Relaxed surfaces of AgGeSbSe3 (Cc)

Miller indices refer to the conventional cell with roughly a = 6.9 Å, b = 11.9 Å, c = 8.6 Å, beta = 118.8°. A slab's termination, or an adsorbate's site, needn't be the most stable one. Unless it was free, the lattice is the bulk crystal's, which may come from another functional.

A (010) slab (4 Ag, 4 Ge, 4 Sb and 12 Se atoms), relaxed in r2SCAN:
24
Lattice="6.8957 0 0 -2.7754 7.4967 0 0 0 26.0656" pbc="T T F"
Ge 0.189 1.201 7.515
Se -0.684 7.056 7.564
Se 1.045 3.406 8.602
Sb 3.525 1.081 9.153
Ag -1.12 5.011 9.216
Se 3.061 7.304 9.181
Sb 1.978 4.545 10.763
Se 4.421 3.554 10.968
Se -0.25 7.285 11.215
Ag -0.007 0.728 11.442
Se 0.726 3.143 12.65
Ge -1.265 4.778 12.892
Ge 3.57 1.03 13.173
Se 2.786 6.892 13.416
Ag 2.053 4.477 14.623
Se 4.586 3.537 14.851
Se -0.415 7.303 15.097
Sb -0.082 0.797 15.303
Ag 3.715 1.263 16.849
Se 1.001 3.555 16.884
Sb -1.311 4.829 16.913
Se 3.105 7.155 17.463
Se 4.152 3.308 18.501
Ge 2.249 4.949 18.551

A (001) slab (8 Ag, 8 Ge, 8 Sb and 24 Se atoms), relaxed in r2SCAN with the first 18 atoms held:
48
Lattice="6.8822 0 0 -0.0271 11.9359 0 0 0 29.3933" pbc="T T F"
Ag 3.348 2.712 12.331
Ag 6.775 8.68 12.331
Ge 6.686 0.584 12.479
Sb 6.653 4.638 12.483
Ge 3.232 6.552 12.479
Sb 3.198 10.606 12.483
Se 4.869 2.741 14.697
Se 1.414 8.709 14.697
Se 1.754 0.567 14.885
Se 5.182 6.535 14.885
Se 1.79 4.695 15.016
Se 5.218 10.663 15.016
Ag 0.441 2.632 16.079
Ag 3.868 8.6 16.079
Sb 4.006 0.726 16.231
Ge 4.05 4.646 16.227
Sb 0.552 6.694 16.231
Ge 0.596 10.614 16.227
Se 2.654 6.321 7.212
Se 6.458 3.952 7.286
Se 6.499 8.221 7.439
Se 3.078 10.031 7.479
Se 3.158 2.423 7.602
Ag 5.112 6.073 8.058
Sb 1.762 4.36 8.691
Ge 1.811 8.149 8.739
Sb 5.244 9.994 8.803
Ag 2.465 0.272 8.953
Ge 5.186 2.759 9.032
Se 4.449 4.803 10.932
Se 1.033 10.888 10.948
Se 4.448 0.542 11.15
Se 4.375 8.585 11.131
Se 1.09 6.542 11.175
Se 0.874 2.571 11.291
Se 6.542 1.484 18.416
Se 3.075 7.363 18.385
Se 6.553 8.772 18.507
Se 3.039 2.961 18.658
Se 2.805 10.942 18.68
Ag 5.454 11.083 18.81
Se 6.066 5.049 19.076
Sb 1.733 1.09 19.859
Ag 1.558 5.102 19.947
Ge 1.728 8.916 19.865
Sb 4.904 7.045 20.269
Ge 4.776 3.373 20.542
Se 3.463 5.223 21.668

A (13-2) slab (16 Ag, 16 Ge, 16 Sb and 48 Se atoms), relaxed in r2SCAN with the first 28 atoms held:
96
Lattice="11.9359 0 0 -4.8259 17.8315 0 0 0 25.9735" pbc="T T F"
Se 1.916 8.266 10.758
Se 5.859 8.458 10.815
Se 5.471 17.181 10.758
Se -2.522 17.374 10.815
Ag 1.98 3.979 12.987
Ag 5.535 12.895 12.987
Se 8.055 5.676 13.068
Se -0.326 14.591 13.068
Sb 6.042 3.916 13.17
Ge 9.961 3.948 13.212
Sb -2.339 12.832 13.17
Ge 1.58 12.864 13.212
Se -0.088 5.691 13.441
Sb -1.988 8.505 13.373
Ge 5.894 8.522 13.392
Ag 2.053 8.704 13.402
Se 3.467 14.607 13.441
Ge -2.487 17.437 13.392
Sb 1.567 17.421 13.373
Ag 5.608 17.62 13.402
Se 4.04 5.605 13.55
Se 7.595 14.521 13.55
Se 0.678 1.564 13.606
Se 4.233 10.48 13.606
Se 4.321 1.213 13.651
Se 8.264 1.405 13.708
Se 7.876 10.128 13.651
Se -0.117 10.321 13.708
Se 8.305 1.463 7.275
Se -0.075 10.532 7.3
Sb -2.221 8.922 7.513
Sb 1.381 17.671 7.502
Se 4.227 1.559 7.604
Sb 9.959 4.464 7.624
Se 0.044 1.63 7.706
Ge 5.967 4.615 7.678
Se -0.053 6.272 7.726
Se 3.659 10.536 7.707
Se 7.731 10.514 7.658
Sb 1.652 13.24 7.662
Ge -2.364 13.41 7.686
Se 4.362 6.548 7.794
Ge 1.759 8.923 7.838
Se 3.539 15.162 7.762
Se -3.947 15.446 7.819
Ge 5.309 17.719 7.874
Ag -2.632 17.822 7.914
Se -0.337 14.931 8.018
Ag 2.24 5.121 8.131
Se 8.001 6.128 8.057
Ag 5.82 13.996 8.169
Ag 7.938 2.183 9.919
Ag -0.406 11.097 10.034
Ge 4.199 1.963 10.137
Se 5.89 3.862 10.116
Se -1.797 8.64 10.122
Ge 7.78 10.855 10.134
Se -2.466 12.807 10.128
Se 1.733 17.5 10.108
Se 10.047 3.8 10.18
Se 1.729 12.68 10.237
Sb 0.105 1.997 10.276
Se 2.196 3.597 10.267
Ge -0.153 6.675 10.264
Sb 3.738 10.826 10.251
Se 5.787 12.494 10.293
Ge 3.407 15.553 10.285
Sb 4.056 6.607 10.468
Sb 7.614 15.486 10.511
Ag 7.985 6.715 10.649
Ag -0.391 15.572 10.612
Se 10.037 3.667 15.674
Ag 7.578 6.544 15.684
Se 1.684 12.386 15.713
Ag -0.749 15.327 15.734
Se 5.525 16.376 15.726
Ag 4.053 2.636 15.834
Ag 7.59 11.617 15.78
Se 6.379 3.889 15.914
Se 1.934 7.786 15.852
Se -2.031 7.864 15.946
Se -1.95 12.796 15.86
Se 1.51 16.726 15.93
Sb -0.044 6.08 16.017
Sb 3.414 14.769 16.027
Ge 8.142 2.209 16.068
Ge 3.907 6.249 16.202
Sb 3.988 10.417 16.244
Ge -0.285 10.888 16.152
Ge 7.612 15.01 16.179
Sb 0.517 1.405 16.281
Se 5.546 8.068 16.51
Se -2.812 16.981 16.507
Se 5.471 12.355 16.913
Ag 9.683 0.55 17.131
Se 1.963 3.27 17.061

A (110) slab (8 Ag, 8 Ge, 8 Sb and 24 Se atoms), relaxed in r2SCAN with the first 20 atoms held:
48
Lattice="8.5544 0 0 -3.3214 13.3576 0 0 0 25.1786" pbc="T T F"
Se 5.218 5.867 10.713
Se 1.004 6.163 10.688
Se 3.557 12.545 10.713
Se -0.657 12.842 10.688
Sb -0.02 0.898 11.827
Sb -1.68 7.577 11.827
Ag 4.13 1.239 12.094
Ag 2.47 7.918 12.094
Se 6.558 2.65 12.255
Se 4.898 9.329 12.255
Se 2.281 3.308 12.589
Se 0.62 9.987 12.589
Ag -0.147 4.272 13.632
Ag -1.808 10.951 13.632
Sb 4.258 4.688 13.75
Sb 2.597 11.367 13.75
Se 6.942 6.443 14.217
Se 5.281 13.122 14.217
Se 2.601 6.598 14.472
Se 0.941 13.276 14.472
Se -1.475 6.006 7.487
Se 4.869 2.81 8.164
Sb 0.713 7.306 8.315
Ag 5.21 7.599 8.344
Sb 2.845 1.012 8.478
Se 3.322 9.246 8.72
Se -0.748 9.324 9.045
Se 0.977 2.654 9.073
Ag 6.133 0.994 9.216
Ge 6.756 4.354 9.403
Ge 5.024 10.482 9.866
Ge 0.982 10.834 10.143
Ge 2.625 4.246 10.198
Ge 6.563 1.992 14.945
Ge 0.081 8.103 15.313
Ge 1.626 1.488 15.378
Ge 4.402 8.219 15.622
Se 4.729 3.498 16.01
Se -0.029 3.203 16.092
Se -1.461 9.989 16.134
Se 2.755 10.154 16.116
Ag 4.764 11.67 16.666
Sb 0.133 11.958 16.783
Ag 6.158 5.649 16.921
Sb 2.133 5.515 16.981
Se 1.393 0.017 17.459
Se -0.001 6.876 17.519
Se 4.068 7.139 17.857
